Relaxed structures from a DFT study of CH3I adsorbed on hydroxylated α-Al2O3(0001), with 15.3 bridging OH per nm²

They can include metastable forms and reference structures, such as a clean host or a free molecule. Learned potentials proposed many of the starting structures, and made any amorphous part.

The free adsorbate (CH3I), relaxed in r2SCAN+rVV10:
5
CH3I
C 0.196 0.018 0.127
H 0.959 -0.571 -0.368
H 0.465 1.067 0.159
H -0.022 -0.366 1.116
I -1.598 -0.149 -1.034

A slab (Al49CH24IO84), relaxed in r2SCAN+rVV10 with the first 35 atoms held:
159
Lattice="12.5758 0 0 -6.2879 10.891 0 0 0 24" pbc="T T F"
Al 0.001 0 5
Al 8.085 1.556 5
Al 3.594 3.112 5
Al -0.897 4.668 5
Al 7.187 6.224 5
Al 2.696 7.78 5
Al -1.796 9.335 5
O 11.002 0.59 5.137
O 1.299 1.069 5.137
O 3.871 1.453 5.137
O 6.511 2.146 5.137
O 9.383 2.625 5.137
O -0.621 3.009 5.137
O 2.019 3.702 5.137
O 4.892 4.181 5.137
O 7.464 4.565 5.137
O -2.472 5.258 5.137
O 0.401 5.737 5.137
O 2.972 6.121 5.137
O 5.612 6.814 5.137
O -4.091 7.293 5.137
O -1.519 7.677 5.137
O 1.121 8.369 5.137
O 3.994 8.848 5.137
O 6.565 9.233 5.137
O -3.37 9.925 5.137
O -0.498 10.404 5.137
O 2.074 10.789 5.137
Al 5.391 1.038 6.002
Al 0.899 2.594 6.002
Al 8.984 4.149 6.002
Al 4.492 5.705 6.002
Al 0.001 7.261 6.002
Al -4.49 8.817 6.002
Al 3.594 10.373 6.002
Al 2.695 0.52 6.28
Al 10.78 2.075 6.281
Al 6.289 3.631 6.281
Al 1.797 5.187 6.281
Al -2.694 6.742 6.281
Al 5.39 8.299 6.282
Al 0.899 9.854 6.28
O 4.275 0.066 7.279
O 6.789 0.559 7.278
O 9.598 0.933 7.279
O -0.216 1.622 7.28
O 2.297 2.115 7.278
O 5.106 2.489 7.279
O 7.869 3.177 7.281
O 10.382 3.671 7.278
O 0.615 4.045 7.279
O 3.377 4.733 7.281
O 5.891 5.227 7.279
O 8.7 5.601 7.279
O -1.114 6.289 7.28
O 1.399 6.783 7.279
O 4.208 7.156 7.279
O 6.971 7.845 7.281
O -3.092 8.338 7.277
O -0.283 8.712 7.278
O 2.479 9.401 7.281
O 4.992 9.894 7.278
O -4.775 10.268 7.279
Al -1.795 9.335 8.145
Al 8.086 1.555 8.151
Al 3.594 3.111 8.152
Al -0.897 4.667 8.151
Al 7.188 6.222 8.152
Al 2.697 7.778 8.151
Al -6.287 10.89 8.151
Al 5.388 1.039 8.61
Al 0.896 2.595 8.611
Al 8.98 4.15 8.612
Al 4.489 5.705 8.612
Al -0.001 7.261 8.611
Al -4.494 8.818 8.612
Al 3.591 10.374 8.612
O 8.36 0.121 9.464
O 11.186 0.478 9.469
O 1.11 0.964 9.464
O 3.867 1.675 9.463
O 6.695 2.034 9.466
O 9.197 2.521 9.467
O -0.622 3.233 9.464
O 2.203 3.591 9.466
O 4.705 4.075 9.468
O 7.462 4.788 9.465
O -2.289 5.146 9.469
O 0.214 5.633 9.466
O 2.971 6.344 9.464
O 5.796 6.701 9.469
O 8.299 7.188 9.468
O -1.522 7.898 9.461
O 1.305 8.257 9.468
O 3.808 8.744 9.467
O 6.564 9.456 9.464
O -3.186 9.815 9.467
O -0.682 10.298 9.462
Al 2.69 0.52 10.384
Al 10.781 2.074 10.387
Al 6.29 3.629 10.389
Al 1.798 5.185 10.387
Al -2.695 6.74 10.391
Al 5.392 8.297 10.388
Al 0.902 9.853 10.39
Al 12.555 0.02 10.723
Al 8.064 1.576 10.722
Al 3.572 3.132 10.725
Al -0.921 4.689 10.722
Al 7.164 6.243 10.724
Al 2.674 7.8 10.723
Al -1.812 9.346 10.707
O 6.931 0.446 11.603
H 4.842 0.616 11.602
O 9.604 1.098 11.568
O -0.422 1.543 11.627
O 2.439 2.002 11.598
H 0.332 2.156 11.645
O 5.114 2.65 11.562
O 7.662 3.096 11.63
O -2.045 3.555 11.611
O 0.62 4.214 11.57
O 3.17 4.652 11.63
O 6.037 5.11 11.609
O 8.705 5.77 11.571
O -1.323 6.21 11.628
O 1.55 6.667 11.611
O 4.215 7.324 11.569
O 6.764 7.765 11.63
O -2.943 8.232 11.606
O -0.277 8.879 11.566
O 2.272 9.321 11.629
O 5.145 9.778 11.613
O -4.764 10.441 11.57
O -2.197 10.884 11.608
H 8.415 3.711 11.652
H 3.925 5.265 11.652
H -0.572 6.827 11.653
H 7.518 8.379 11.651
H 3.022 9.939 11.653
H 7.291 0.173 12.45
H -1.646 3.268 12.435
H 6.422 4.822 12.44
H 1.948 6.382 12.436
H 5.546 9.492 12.438
H 9.771 1.355 12.474
H 2.76 1.757 12.47
H 5.285 2.857 12.48
H 0.785 4.48 12.473
H 8.873 6.031 12.476
H 4.381 7.587 12.474
H -2.568 7.968 12.45
H -0.121 9.122 12.479
H -4.611 10.682 12.485
I -2.379 10.723 14.439
C -2.575 10.704 16.587
H 3.193 0.719 16.88
H -3.143 9.823 16.861
H -1.578 10.674 17.013

A slab (Al49CH24IO84), relaxed in r2SCAN+rVV10 with the first 35 atoms held:
159
Lattice="12.5758 0 0 -6.2879 10.891 0 0 0 24" pbc="T T F"
Al 0.001 0 5
Al 8.085 1.556 5
Al 3.594 3.112 5
Al -0.897 4.668 5
Al 7.187 6.224 5
Al 2.696 7.78 5
Al -1.796 9.335 5
O 11.002 0.59 5.137
O 1.299 1.069 5.137
O 3.871 1.453 5.137
O 6.511 2.146 5.137
O 9.383 2.625 5.137
O -0.621 3.009 5.137
O 2.019 3.702 5.137
O 4.892 4.181 5.137
O 7.464 4.565 5.137
O -2.472 5.258 5.137
O 0.401 5.737 5.137
O 2.972 6.121 5.137
O 5.612 6.814 5.137
O -4.091 7.293 5.137
O -1.519 7.677 5.137
O 1.121 8.369 5.137
O 3.994 8.848 5.137
O 6.565 9.233 5.137
O -3.37 9.925 5.137
O -0.498 10.404 5.137
O 2.074 10.789 5.137
Al 5.391 1.038 6.002
Al 0.899 2.594 6.002
Al 8.984 4.149 6.002
Al 4.492 5.705 6.002
Al 0.001 7.261 6.002
Al -4.49 8.817 6.002
Al 3.594 10.373 6.002
Al 2.695 0.52 6.281
Al 10.78 2.075 6.28
Al 6.289 3.631 6.281
Al 1.798 5.187 6.281
Al -2.694 6.742 6.281
Al 5.391 8.299 6.281
Al 0.899 9.854 6.28
O 4.274 0.065 7.282
O 6.788 0.559 7.278
O 9.597 0.933 7.278
O -0.217 1.622 7.279
O 2.297 2.115 7.277
O 5.106 2.489 7.28
O 7.868 3.177 7.281
O 10.381 3.671 7.278
O 0.615 4.045 7.278
O 3.378 4.733 7.28
O 5.891 5.227 7.279
O 8.699 5.601 7.279
O -1.114 6.289 7.28
O 1.399 6.783 7.278
O 4.209 7.156 7.279
O 6.97 7.845 7.281
O -3.092 8.339 7.279
O -0.283 8.712 7.278
O 2.479 9.4 7.28
O 4.993 9.894 7.278
O -4.774 10.267 7.279
Al 0.002 0 8.149
Al -1.795 9.334 8.149
Al 8.085 1.554 8.151
Al 3.593 3.111 8.152
Al -0.897 4.666 8.15
Al 7.187 6.222 8.152
Al 2.698 7.778 8.151
Al 5.385 1.04 8.613
Al 0.897 2.594 8.611
Al 8.979 4.15 8.611
Al 4.49 5.705 8.613
Al 0 7.261 8.61
Al -4.495 8.819 8.612
Al 3.591 10.373 8.61
O 8.36 0.121 9.462
O 11.185 0.478 9.464
O 1.111 0.962 9.461
O 3.866 1.675 9.465
O 6.694 2.034 9.469
O 9.196 2.52 9.466
O -0.623 3.233 9.462
O 2.204 3.593 9.463
O 4.706 4.075 9.467
O 7.462 4.789 9.464
O -2.288 5.146 9.467
O 0.213 5.633 9.466
O 2.971 6.344 9.464
O 5.797 6.702 9.47
O 8.299 7.189 9.467
O -1.519 7.9 9.461
O 1.306 8.257 9.467
O 3.807 8.744 9.466
O 6.563 9.455 9.465
O -3.19 9.812 9.477
O -0.684 10.299 9.465
Al 2.69 0.518 10.398
Al 10.78 2.073 10.385
Al 6.289 3.63 10.39
Al 1.798 5.184 10.385
Al -2.693 6.741 10.379
Al 5.391 8.297 10.39
Al 0.903 9.854 10.383
Al 12.552 0.019 10.717
Al 8.063 1.577 10.722
Al 3.571 3.13 10.724
Al -0.921 4.686 10.721
Al 7.165 6.245 10.724
Al 2.673 7.799 10.722
Al -1.814 9.355 10.717
O 6.94 0.442 11.611
H 4.818 0.614 11.648
O 9.604 1.099 11.566
O -0.424 1.542 11.622
O 2.432 2.006 11.589
H 0.332 2.154 11.64
O 5.112 2.653 11.567
O 7.662 3.098 11.629
O -2.045 3.555 11.61
O 0.62 4.213 11.567
O 3.169 4.652 11.629
O 6.04 5.112 11.611
O 8.709 5.769 11.566
O -1.318 6.21 11.627
O 1.548 6.666 11.611
H -0.558 6.817 11.642
O 4.214 7.322 11.569
O 6.764 7.765 11.633
O -2.928 8.219 11.62
O -0.273 8.877 11.566
O 2.272 9.32 11.628
O 5.138 9.779 11.608
H 3.027 9.933 11.649
O -4.778 10.444 11.586
O -2.213 10.877 11.628
H 8.416 3.711 11.65
H 3.923 5.265 11.652
H 7.51 8.388 11.663
H 7.344 0.156 12.434
H -1.646 3.265 12.433
H 6.429 4.823 12.44
H 1.949 6.377 12.434
H -2.489 7.886 12.407
H 5.531 9.511 12.441
H 9.778 1.351 12.472
H 2.718 1.771 12.477
H 5.269 2.894 12.48
H 0.789 4.469 12.473
H 8.875 6.026 12.472
H 4.383 7.584 12.474
H -0.083 9.125 12.47
H -4.687 10.791 12.478
H -2.517 9.986 13.621
H -3.64 8.942 14.566
C -2.944 9.773 14.598
I 2.194 0.63 15.091
H -2.202 9.652 15.38

A slab (Al49CH24IO84), relaxed in r2SCAN+rVV10 with the first 35 atoms held:
159
Lattice="12.5758 0 0 -6.2879 10.891 0 0 0 24" pbc="T T F"
Al 0.001 0 5
Al 8.085 1.556 5
Al 3.594 3.112 5
Al -0.897 4.668 5
Al 7.187 6.224 5
Al 2.696 7.78 5
Al -1.796 9.335 5
O 11.002 0.59 5.137
O 1.299 1.069 5.137
O 3.871 1.453 5.137
O 6.511 2.146 5.137
O 9.383 2.625 5.137
O -0.621 3.009 5.137
O 2.019 3.702 5.137
O 4.892 4.181 5.137
O 7.464 4.565 5.137
O -2.472 5.258 5.137
O 0.401 5.737 5.137
O 2.972 6.121 5.137
O 5.612 6.814 5.137
O -4.091 7.293 5.137
O -1.519 7.677 5.137
O 1.121 8.369 5.137
O 3.994 8.848 5.137
O 6.565 9.233 5.137
O -3.37 9.925 5.137
O -0.498 10.404 5.137
O 2.074 10.789 5.137
Al 5.391 1.038 6.002
Al 0.899 2.594 6.002
Al 8.984 4.149 6.002
Al 4.492 5.705 6.002
Al 0.001 7.261 6.002
Al -4.49 8.817 6.002
Al 3.594 10.373 6.002
Al 2.696 0.519 6.281
Al 10.78 2.075 6.281
Al 6.288 3.631 6.281
Al 1.798 5.187 6.281
Al -2.694 6.743 6.281
Al 5.391 8.298 6.281
Al 0.899 9.854 6.281
O 4.276 0.066 7.28
O 6.79 0.559 7.278
O 9.598 0.933 7.28
O -0.218 1.621 7.281
O 2.297 2.115 7.277
O 5.106 2.489 7.279
O 7.869 3.177 7.281
O 10.382 3.671 7.278
O 0.614 4.045 7.278
O 3.377 4.733 7.28
O 5.891 5.227 7.278
O 8.7 5.6 7.279
O -1.114 6.289 7.281
O 1.399 6.783 7.279
O 4.208 7.157 7.279
O 6.97 7.844 7.28
O -3.092 8.338 7.277
O -0.283 8.712 7.279
O 2.479 9.401 7.281
O 4.991 9.895 7.279
O -4.774 10.267 7.277
Al 8.085 1.555 8.15
Al -6.285 10.889 8.149
Al 3.594 3.11 8.153
Al -0.897 4.667 8.15
Al 7.188 6.222 8.151
Al 2.697 7.778 8.151
Al -1.795 9.334 8.151
Al 5.386 1.038 8.612
Al 0.897 2.593 8.611
Al 8.98 4.151 8.611
Al 4.489 5.704 8.612
Al -0.002 7.263 8.612
Al -4.492 8.817 8.611
Al 3.591 10.374 8.612
O 8.362 0.122 9.466
O 11.182 0.476 9.476
O 1.11 0.961 9.461
O 3.867 1.676 9.463
O 6.695 2.034 9.467
O 9.198 2.522 9.467
O -0.622 3.233 9.464
O 2.203 3.592 9.465
O 4.705 4.075 9.467
O 7.461 4.788 9.465
O -2.288 5.146 9.469
O 0.215 5.633 9.466
O 2.971 6.345 9.464
O 5.796 6.7 9.467
O 8.298 7.187 9.466
O -1.52 7.9 9.464
O 1.306 8.258 9.47
O 3.807 8.745 9.468
O 6.56 9.454 9.458
O -3.184 9.813 9.463
O -0.682 10.3 9.466
Al 2.696 0.515 10.392
Al 10.781 2.075 10.385
Al 6.287 3.628 10.389
Al 1.8 5.185 10.386
Al -2.693 6.743 10.389
Al 5.391 8.296 10.382
Al 0.899 9.853 10.389
Al 12.56 0.015 10.718
Al 8.062 1.576 10.718
Al 3.569 3.128 10.726
Al -0.918 4.692 10.721
Al 7.164 6.242 10.722
Al 2.674 7.8 10.723
Al -1.818 9.358 10.721
O 6.941 0.444 11.611
O 9.602 1.109 11.584
O -0.411 1.545 11.623
O 2.428 2.003 11.589
H 0.351 2.152 11.63
O 5.112 2.653 11.566
O 7.663 3.097 11.629
O -2.039 3.555 11.615
H 8.41 3.718 11.647
O 0.621 4.214 11.569
O 3.17 4.651 11.629
O 6.038 5.111 11.61
O 8.705 5.766 11.569
O -1.322 6.21 11.629
O 1.551 6.666 11.611
O 4.216 7.326 11.568
O 6.766 7.766 11.626
O -2.946 8.225 11.606
H 7.522 8.378 11.641
O -0.277 8.879 11.569
O 2.273 9.321 11.632
O 5.156 9.777 11.626
O -4.764 10.429 11.552
O -2.222 10.876 11.626
H 4.81 0.609 11.656
H 3.925 5.263 11.651
H -0.571 6.828 11.653
H 3.025 9.936 11.661
H 7.34 0.156 12.435
H -1.623 3.28 12.435
H 6.427 4.827 12.44
H 1.947 6.38 12.436
H -2.565 7.952 12.443
H 5.597 9.453 12.416
H 9.71 1.45 12.472
H 2.713 1.739 12.467
H 5.274 2.896 12.477
H 0.793 4.474 12.474
H 8.872 6.028 12.474
H 4.381 7.59 12.472
H -0.115 9.142 12.474
H -4.569 10.621 12.473
H 11.862 0.858 13.669
C 11.966 0.606 14.723
H 5.254 10.528 14.966
I 1.503 0.476 15.096
H 11.58 1.379 15.379
